Relaxed structures from a DFT study of Cr(CO)6 adsorbed on bare CoSi2(111), ending in a Si-Co-Si trilayer

They can include metastable forms and reference structures, such as a clean host or a free molecule. Learned potentials proposed many of the starting structures, and made any amorphous part.

A slab (C6Co27CrO6Si54), relaxed in r2SCAN+rVV10 with the first 27 atoms held:
94
Lattice="11.2586 0 0 -5.6293 9.7502 0 0 0 29" pbc="T T F"
Si 0 0 5
Si 3.753 0 5
Si 7.506 0 5
Si -1.876 3.25 5
Si 1.876 3.25 5
Si 5.629 3.25 5
Si -3.753 6.5 5
Si 0 6.5 5
Si 3.753 6.5 5
Co 0 2.167 5.766
Co 3.753 2.167 5.766
Co 7.506 2.167 5.766
Co -1.876 5.417 5.766
Co 1.876 5.417 5.766
Co 5.629 5.417 5.766
Co -3.753 8.667 5.766
Co 0 8.667 5.766
Co 3.753 8.667 5.766
Si 1.876 1.083 6.532
Si 5.629 1.083 6.532
Si 9.382 1.083 6.532
Si 0 4.333 6.532
Si 3.753 4.333 6.532
Si 7.506 4.333 6.532
Si -1.876 7.583 6.532
Si 1.876 7.583 6.532
Si 5.629 7.583 6.532
Si 0.006 2.161 8.042
Si 3.757 2.163 8.04
Si 7.51 2.161 8.042
Si -1.872 5.413 8.043
Si 1.883 5.413 8.042
Si 5.632 5.413 8.042
Si -3.75 8.665 8.042
Si 0.005 8.665 8.042
Si 3.758 8.663 8.041
Co 1.882 1.08 8.845
Co 5.633 1.081 8.844
Co 9.387 1.078 8.844
Co 0.007 4.329 8.842
Co 3.757 4.329 8.844
Co 7.509 4.329 8.843
Co -1.873 7.582 8.842
Co 1.882 7.581 8.843
Co 5.632 7.581 8.844
Si -1.872 3.246 9.627
Si 1.882 3.246 9.638
Si 5.632 3.247 9.638
Si -3.75 6.497 9.628
Si 0.004 6.497 9.625
Si 3.757 6.496 9.637
Si -5.624 9.747 9.638
Si -1.873 9.748 9.638
Si 1.88 9.748 9.635
Si 1.885 1.077 11.139
Si 5.636 1.077 11.138
Si 9.391 1.075 11.14
Si 0.011 4.325 11.138
Si 3.762 4.326 11.139
Si 7.513 4.326 11.137
Si -1.869 7.579 11.137
Si 1.887 7.578 11.14
Si 5.636 7.578 11.141
Co -1.869 3.244 11.918
Co 1.884 3.244 11.936
Co 5.636 3.244 11.935
Co -3.747 6.495 11.921
Co 0.008 6.495 11.916
Co 3.76 6.495 11.933
Co -5.623 9.744 11.935
Co -1.87 9.745 11.935
Co 1.883 9.745 11.931
Si 0.004 2.163 12.586
Si 3.757 2.163 12.594
Si 7.509 2.162 12.582
Si -1.872 5.413 12.577
Si 1.881 5.413 12.584
Si 5.633 5.413 12.586
Si -3.749 8.663 12.588
Si 0.004 8.664 12.581
Si 3.756 8.663 12.592
O 9.278 1.486 15.576
O 1.412 7.432 15.562
O 5.821 7.406 15.591
C 9.263 0.512 16.173
C 2.256 7.914 16.163
C 4.977 7.897 16.184
Cr 3.612 8.691 17.235
C 3.591 7.148 18.334
C 2.266 9.472 18.317
C 4.94 9.458 18.348
O 0.11 0.17 19.02
O 7.083 0.191 18.967
O 3.578 6.218 18.996

A slab (C6Co27CrO6Si54), relaxed in r2SCAN+rVV10 with the first 27 atoms held:
94
Lattice="11.2586 0 0 -5.6293 9.7502 0 0 0 29" pbc="T T F"
Si 0 0 5
Si 3.753 0 5
Si 7.506 0 5
Si -1.876 3.25 5
Si 1.876 3.25 5
Si 5.629 3.25 5
Si -3.753 6.5 5
Si 0 6.5 5
Si 3.753 6.5 5
Co 0 2.167 5.766
Co 3.753 2.167 5.766
Co 7.506 2.167 5.766
Co -1.876 5.417 5.766
Co 1.876 5.417 5.766
Co 5.629 5.417 5.766
Co -3.753 8.667 5.766
Co 0 8.667 5.766
Co 3.753 8.667 5.766
Si 1.876 1.083 6.532
Si 5.629 1.083 6.532
Si 9.382 1.083 6.532
Si 0 4.333 6.532
Si 3.753 4.333 6.532
Si 7.506 4.333 6.532
Si -1.876 7.583 6.532
Si 1.876 7.583 6.532
Si 5.629 7.583 6.532
Si 0.006 2.163 8.04
Si 3.757 2.161 8.042
Si 7.512 2.161 8.042
Si -1.869 5.413 8.042
Si 1.88 5.413 8.042
Si 5.635 5.413 8.042
Si -3.746 8.665 8.042
Si 0.005 8.663 8.041
Si 3.757 8.665 8.042
Co 1.881 1.08 8.845
Co 5.635 1.079 8.844
Co 9.388 1.08 8.845
Co 0.005 4.329 8.845
Co 3.757 4.329 8.842
Co 7.513 4.329 8.843
Co -1.87 7.581 8.844
Co 1.881 7.581 8.844
Co 5.635 7.582 8.842
Si -1.87 3.246 9.638
Si 1.881 3.246 9.638
Si 5.634 3.246 9.628
Si -3.747 6.497 9.628
Si 0.005 6.496 9.637
Si 3.757 6.497 9.627
Si -5.624 9.748 9.638
Si -1.872 9.747 9.637
Si 1.882 9.748 9.637
Si 1.887 1.077 11.139
Si 5.64 1.074 11.141
Si 9.394 1.077 11.139
Si 0.011 4.326 11.139
Si 3.762 4.325 11.138
Si 7.518 4.325 11.138
Si -1.863 7.578 11.14
Si 1.886 7.578 11.14
Si 5.641 7.579 11.138
Co -1.867 3.244 11.936
Co 1.886 3.244 11.935
Co 5.639 3.243 11.92
Co -3.743 6.494 11.919
Co 0.01 6.494 11.933
Co 3.762 6.494 11.918
Co -5.62 9.745 11.935
Co -1.867 9.744 11.934
Co 1.886 9.744 11.934
Si 0.007 2.162 12.594
Si 3.759 2.162 12.586
Si 7.513 2.162 12.586
Si -1.869 5.412 12.585
Si 1.883 5.412 12.585
Si 5.636 5.412 12.578
Si -3.746 8.663 12.586
Si 0.007 8.662 12.594
Si 3.76 8.663 12.584
O 5.622 1.432 15.592
O -2.17 7.348 15.59
O 2.241 7.39 15.576
C 5.635 0.457 16.188
C -1.328 7.839 16.186
C 1.394 7.866 16.177
Cr 0.029 8.633 17.246
C 0.053 7.085 18.337
C 1.362 9.418 18.339
C -1.312 9.384 18.354
O 3.51 0.085 19.023
O 7.795 0.141 18.998
O 0.069 6.152 18.994

A slab (C6Co27CrO6Si54), relaxed in r2SCAN+rVV10 with the first 27 atoms held:
94
Lattice="11.2586 0 0 -5.6293 9.7502 0 0 0 29" pbc="T T F"
Si 0 0 5
Si 3.753 0 5
Si 7.506 0 5
Si -1.876 3.25 5
Si 1.876 3.25 5
Si 5.629 3.25 5
Si -3.753 6.5 5
Si 0 6.5 5
Si 3.753 6.5 5
Co 0 2.167 5.766
Co 3.753 2.167 5.766
Co 7.506 2.167 5.766
Co -1.876 5.417 5.766
Co 1.876 5.417 5.766
Co 5.629 5.417 5.766
Co -3.753 8.667 5.766
Co 0 8.667 5.766
Co 3.753 8.667 5.766
Si 1.876 1.083 6.532
Si 5.629 1.083 6.532
Si 9.382 1.083 6.532
Si 0 4.333 6.532
Si 3.753 4.333 6.532
Si 7.506 4.333 6.532
Si -1.876 7.583 6.532
Si 1.876 7.583 6.532
Si 5.629 7.583 6.532
Si 0.005 2.162 8.042
Si 3.76 2.162 8.042
Si 7.512 2.163 8.042
Si -1.871 5.413 8.041
Si 1.882 5.413 8.042
Si 5.636 5.412 8.041
Si -3.747 8.662 8.041
Si 0.005 8.662 8.042
Si 3.759 8.662 8.042
Co 1.883 1.079 8.842
Co 5.636 1.078 8.845
Co 9.387 1.079 8.845
Co 0.006 4.329 8.842
Co 3.759 4.329 8.842
Co 7.512 4.33 8.844
Co -1.872 7.579 8.844
Co 1.882 7.58 8.844
Co 5.636 7.578 8.843
Si -1.871 3.246 9.634
Si 1.882 3.246 9.633
Si 5.635 3.246 9.632
Si -3.747 6.496 9.638
Si 0.005 6.496 9.63
Si 3.758 6.496 9.632
Si -5.624 9.746 9.63
Si -1.871 9.746 9.634
Si 1.882 9.746 9.641
Si 1.889 1.075 11.137
Si 5.643 1.074 11.141
Si 9.392 1.074 11.141
Si 0.011 4.325 11.136
Si 3.766 4.325 11.136
Si 7.518 4.326 11.139
Si -1.866 7.575 11.139
Si 1.888 7.577 11.14
Si 5.642 7.574 11.138
Co -1.866 3.242 11.929
Co 1.887 3.242 11.929
Co 5.64 3.243 11.926
Co -3.742 6.492 11.935
Co 0.01 6.492 11.923
Co 3.763 6.492 11.926
Co -5.618 9.742 11.923
Co -1.866 9.743 11.928
Co 1.887 9.742 11.941
Si 0.008 2.161 12.58
Si 3.76 2.161 12.583
Si 7.514 2.163 12.589
Si -1.867 5.411 12.589
Si 1.883 5.41 12.578
Si 5.635 5.41 12.588
Si -3.746 8.663 12.588
Si 0.006 8.66 12.587
Si 3.762 8.659 12.585
O 9.835 1.059 15.607
O 5.466 1.312 15.611
O 1.788 7.134 15.586
C 8.974 0.615 16.213
C 6.271 0.775 16.218
C 1.849 8.098 16.197
Cr 1.949 9.651 17.277
C 7.683 1.43 18.39
C 3.24 8.78 18.355
C 0.566 8.952 18.367
O 4.018 8.252 19.002
O -0.269 8.529 19.021
O 7.75 2.353 19.06

A slab (C6Co27CrO6Si54), relaxed in r2SCAN+rVV10 with the first 27 atoms held:
94
Lattice="11.2586 0 0 -5.6293 9.7502 0 0 0 29" pbc="T T F"
Si 0 0 5
Si 3.753 0 5
Si 7.506 0 5
Si -1.876 3.25 5
Si 1.876 3.25 5
Si 5.629 3.25 5
Si -3.753 6.5 5
Si 0 6.5 5
Si 3.753 6.5 5
Co 0 2.167 5.766
Co 3.753 2.167 5.766
Co 7.506 2.167 5.766
Co -1.876 5.417 5.766
Co 1.876 5.417 5.766
Co 5.629 5.417 5.766
Co -3.753 8.667 5.766
Co 0 8.667 5.766
Co 3.753 8.667 5.766
Si 1.876 1.083 6.532
Si 5.629 1.083 6.532
Si 9.382 1.083 6.532
Si 0 4.333 6.532
Si 3.753 4.333 6.532
Si 7.506 4.333 6.532
Si -1.876 7.583 6.532
Si 1.876 7.583 6.532
Si 5.629 7.583 6.532
Si -0.004 2.171 8.039
Si 3.75 2.179 8.041
Si 7.521 2.173 8.043
Si -1.872 5.405 8.044
Si 1.881 5.411 8.042
Si 5.635 5.414 8.036
Si -3.756 8.654 8.042
Si 0.01 8.66 8.046
Si 3.758 8.659 8.042
Co 1.868 1.087 8.826
Co 5.637 1.087 8.841
Co 9.393 1.085 8.831
Co -0.001 4.324 8.845
Co 3.762 4.336 8.847
Co 5.633 7.574 8.841
Co 7.515 4.335 8.85
Co -1.867 7.567 8.854
Co 1.88 7.577 8.856
Si 3.75 0.001 9.515
Si -1.874 3.25 9.626
Si 1.883 3.25 9.622
Si 5.636 3.262 9.623
Si -3.75 6.494 9.635
Si 0.011 6.484 9.612
Si 3.763 6.499 9.646
Si 1.888 9.748 9.578
Si 5.629 9.741 9.617
Si 1.873 1.094 11.115
Si 5.651 1.126 11.136
Si 9.393 1.092 11.115
Si 0.013 4.313 11.142
Si 3.776 4.334 11.13
Si 7.512 4.339 11.144
Si -1.85 7.543 11.145
Si 5.637 7.573 11.128
Si 1.875 7.544 11.158
Co -1.866 9.748 11.772
Co 1.88 3.245 11.918
Co -1.859 3.279 11.932
Co 5.649 3.262 11.928
Co -3.724 6.5 11.945
Co 1.887 9.736 11.857
Co 5.628 9.749 11.91
Co 0.004 6.426 12.015
Co 3.761 6.507 11.952
Si 0.009 2.135 12.538
Si 7.528 2.143 12.532
Si 3.754 2.159 12.538
Si -3.758 8.686 12.498
Si 0.006 8.716 12.476
Si 1.955 5.38 12.581
Si 5.632 5.435 12.589
Si 3.765 8.675 12.556
Si -1.928 5.41 12.771
C -0.426 6.764 13.784
O -0.309 8.053 14.075
C 8.395 4.65 15.2
C -0.256 4.041 15.342
O 7.425 4.042 15.255
Cr -1.263 5.644 15.423
O 0.335 3.073 15.492
C -2.317 7.213 15.669
O -2.964 8.129 15.872
C 0.343 6.433 16.069
O 1.319 6.853 16.479
C -1.566 5.278 17.233
O -1.752 5.078 18.343

A slab (C6Co27CrO6Si54), relaxed in r2SCAN+rVV10 with the first 27 atoms held:
94
Lattice="11.2586 0 0 -5.6293 9.7502 0 0 0 29" pbc="T T F"
Si 0 0 5
Si 3.753 0 5
Si 7.506 0 5
Si -1.876 3.25 5
Si 1.876 3.25 5
Si 5.629 3.25 5
Si -3.753 6.5 5
Si 0 6.5 5
Si 3.753 6.5 5
Co 0 2.167 5.766
Co 3.753 2.167 5.766
Co 7.506 2.167 5.766
Co -1.876 5.417 5.766
Co 1.876 5.417 5.766
Co 5.629 5.417 5.766
Co -3.753 8.667 5.766
Co 0 8.667 5.766
Co 3.753 8.667 5.766
Si 1.876 1.083 6.532
Si 5.629 1.083 6.532
Si 9.382 1.083 6.532
Si 0 4.333 6.532
Si 3.753 4.333 6.532
Si 7.506 4.333 6.532
Si -1.876 7.583 6.532
Si 1.876 7.583 6.532
Si 5.629 7.583 6.532
Si 3.755 2.142 8.04
Si 0.007 2.162 8.038
Si 7.501 2.172 8.048
Si -1.872 5.419 8.039
Si 1.866 5.414 8.039
Si 5.646 5.417 8.039
Si -3.734 8.665 8.029
Si -0.009 8.661 8.041
Si 3.769 8.679 8.039
Co 1.887 1.069 8.838
Co 9.379 1.088 8.837
Co 0.003 4.331 8.836
Co 3.756 4.32 8.833
Co -1.876 7.58 8.845
Co 1.884 7.593 8.848
Co 5.624 1.064 8.855
Co 7.508 4.349 8.878
Co 5.658 7.584 8.852
Si 3.765 6.495 9.479
Si -0.001 0.014 9.629
Si 7.511 0.003 9.637
Si -1.871 3.245 9.63
Si 1.871 3.232 9.614
Si 5.629 3.238 9.567
Si 0.001 6.496 9.626
Si -3.734 6.508 9.678
Si -1.884 9.735 9.666
Si 1.883 1.075 11.12
Si 9.374 1.087 11.125
Si 0.011 4.327 11.116
Si 3.743 4.283 11.133
Si -1.842 7.571 11.12
Si 5.668 7.605 11.126
Si 5.621 1.022 11.15
Si 7.53 4.375 11.186
Si 1.85 7.588 11.155
Co 3.755 6.488 11.713
Co 5.638 3.218 11.838
Co -0.013 0.036 11.922
Co 1.89 3.231 11.919
Co 9.378 3.248 11.929
Co 0.003 6.5 11.933
Co 1.891 9.724 11.945
Co -1.913 9.688 11.996
Co -3.703 6.581 12.064
Si 7.513 2.141 12.549
Si -0.001 2.201 12.537
Si 1.877 5.403 12.51
Si 5.599 5.374 12.48
Si 3.763 2.133 12.556
Si -1.817 5.372 12.569
Si 0.015 8.668 12.632
Si 3.81 8.657 12.582
Si -3.872 8.76 12.706
C 6.752 6.88 13.949
O 5.808 5.816 14.098
Cr 5.625 8.874 14.607
C -3.488 6.859 14.852
C 4.035 7.857 14.886
C 1.445 0.234 15.072
C 10.206 0.565 15.099
O 3.134 7.287 15.322
O 2.233 0.947 15.504
O 9.564 1.439 15.48
O -2.625 6.952 15.607
C 5.859 8.328 16.351
O 5.98 7.997 17.443

A slab (C6Co27CrO6Si54), relaxed in rev-vdW-DF2 with the first 27 atoms held:
94
Lattice="11.3464 0 0 -5.6732 9.8263 0 0 0 29.2262" pbc="T T F"
Si 0 0 5.039
Si 3.782 0 5.039
Si 7.564 0 5.039
Si -1.891 3.275 5.039
Si 1.891 3.275 5.039
Si 5.673 3.275 5.039
Si -3.782 6.551 5.039
Si 0 6.551 5.039
Si 3.782 6.551 5.039
Co 0 2.184 5.811
Co 3.782 2.184 5.811
Co 7.565 2.184 5.811
Co -1.891 5.459 5.811
Co 1.891 5.459 5.811
Co 5.673 5.459 5.811
Co -3.782 8.735 5.811
Co 0 8.735 5.811
Co 3.782 8.735 5.811
Si 1.891 1.091 6.583
Si 5.673 1.091 6.583
Si 9.455 1.091 6.583
Si 0 4.367 6.583
Si 3.782 4.367 6.583
Si 7.564 4.367 6.583
Si -1.891 7.642 6.583
Si 1.891 7.642 6.583
Si 5.673 7.642 6.583
Si 0.005 2.18 8.101
Si 3.786 2.179 8.103
Si 7.57 2.179 8.103
Si -1.884 5.455 8.103
Si 1.894 5.455 8.102
Si 5.678 5.455 8.103
Si -3.776 8.732 8.102
Si 0.005 8.731 8.102
Si 3.786 8.732 8.102
Co 1.896 1.088 8.917
Co 5.678 1.087 8.916
Co 9.461 1.088 8.917
Co 0.005 4.362 8.917
Co 3.786 4.363 8.915
Co 7.571 4.363 8.915
Co -1.885 7.639 8.916
Co 1.895 7.639 8.916
Co 5.678 7.641 8.915
Si -1.885 3.271 9.728
Si 1.896 3.271 9.729
Si 5.678 3.271 9.72
Si -3.776 6.547 9.72
Si 0.005 6.546 9.727
Si 3.787 6.547 9.72
Si -5.668 9.823 9.729
Si -1.887 9.823 9.727
Si 1.897 9.823 9.726
Si 1.901 1.085 11.232
Si 5.684 1.083 11.233
Si 9.467 1.085 11.232
Si 0.011 4.359 11.232
Si 3.792 4.359 11.23
Si 7.576 4.359 11.23
Si -1.879 7.636 11.233
Si 1.901 7.636 11.232
Si 5.684 7.637 11.23
Co -1.881 3.269 12.042
Co 1.9 3.269 12.043
Co 5.682 3.269 12.028
Co -3.773 6.545 12.029
Co 0.009 6.544 12.039
Co 3.791 6.545 12.029
Co -5.664 9.821 12.043
Co -1.882 9.82 12.04
Co 1.901 9.82 12.039
Si 0.006 2.179 12.733
Si 3.788 2.179 12.726
Si 7.57 2.179 12.724
Si -1.885 5.454 12.725
Si 1.898 5.454 12.725
Si 5.679 5.455 12.722
Si -3.776 8.73 12.726
Si 0.007 8.729 12.726
Si 3.789 8.73 12.726
O 5.768 1.395 15.716
O -2.159 7.41 15.728
O 2.252 7.37 15.753
C 5.751 0.42 16.327
C -1.312 7.897 16.336
C 1.409 7.871 16.356
Cr 0.048 8.682 17.407
C 0.018 7.147 18.525
C -1.297 9.485 18.48
C 1.387 9.454 18.511
O 3.56 0.147 19.127
O 7.869 0.098 19.18
O -0.003 6.218 19.203

A slab (C6Co27CrO6Si54), relaxed in vdW-DF2 with the first 27 atoms held:
94
Lattice="11.6053 0 0 -5.8027 10.0505 0 0 0 29.8932" pbc="T T F"
Si 0 0 5.154
Si 3.869 0 5.154
Si 7.737 0 5.154
Si -1.934 3.35 5.154
Si 1.934 3.35 5.154
Si 5.802 3.35 5.154
Si -3.869 6.7 5.154
Si 0 6.7 5.154
Si 3.869 6.7 5.154
Co 0 2.234 5.944
Co 3.869 2.234 5.944
Co 7.737 2.234 5.944
Co -1.934 5.584 5.944
Co 1.934 5.584 5.944
Co 5.802 5.584 5.944
Co -3.869 8.934 5.944
Co 0 8.934 5.944
Co 3.869 8.934 5.944
Si 1.934 1.116 6.733
Si 5.802 1.116 6.733
Si 9.671 1.116 6.733
Si 0 4.466 6.733
Si 3.869 4.466 6.733
Si 7.737 4.466 6.733
Si -1.934 7.817 6.733
Si 1.934 7.817 6.733
Si 5.802 7.817 6.733
Si 0.006 2.232 8.28
Si 3.873 2.23 8.282
Si 7.744 2.231 8.282
Si -1.927 5.582 8.281
Si 1.938 5.581 8.281
Si 5.809 5.581 8.282
Si -3.862 8.933 8.281
Si 0.005 8.931 8.281
Si 3.874 8.933 8.282
Co 1.939 1.115 9.125
Co 5.808 1.114 9.124
Co 9.678 1.116 9.125
Co 0.006 4.464 9.126
Co 3.872 4.465 9.124
Co 7.744 4.465 9.124
Co -1.928 7.815 9.125
Co 1.939 7.815 9.125
Co 5.809 7.816 9.124
Si -1.928 3.348 9.971
Si 1.939 3.348 9.971
Si 5.808 3.348 9.96
Si -3.863 6.699 9.965
Si 0.006 6.698 9.969
Si 3.874 6.699 9.963
Si -5.797 10.049 9.971
Si -1.93 10.049 9.967
Si 1.941 10.049 9.966
Si 1.946 1.113 11.5
Si 5.815 1.111 11.501
Si 9.685 1.113 11.5
Si 0.013 4.462 11.501
Si 3.879 4.462 11.5
Si 7.751 4.462 11.501
Si -1.921 7.813 11.502
Si 1.946 7.813 11.501
Si 5.816 7.814 11.501
Co -1.922 3.347 12.328
Co 1.944 3.347 12.328
Co 5.813 3.346 12.313
Co -3.857 6.697 12.319
Co 0.011 6.696 12.325
Co 3.879 6.697 12.316
Co -5.791 10.048 12.328
Co -1.924 10.047 12.323
Co 1.946 10.048 12.322
Si 3.874 2.233 13.05
Si 5.809 5.582 13.05
Si 0.007 8.934 13.046
Si 3.876 8.934 13.05
Si 0.006 2.232 13.058
Si 7.743 2.233 13.051
Si -1.928 5.583 13.055
Si 1.941 5.583 13.056
Si -3.862 8.933 13.056
O 5.742 1.573 16.104
O 2.349 7.842 16.141
O -2.106 7.65 16.169
C 5.792 0.611 16.735
C -1.289 8.18 16.782
C 1.497 8.305 16.761
Cr 0.076 9.07 17.866
C 0.167 7.503 19.031
C -1.333 9.821 18.994
C 1.428 9.96 18.962
O 8.026 0.437 19.605
O 3.639 0.213 19.657
O 0.224 6.581 19.718
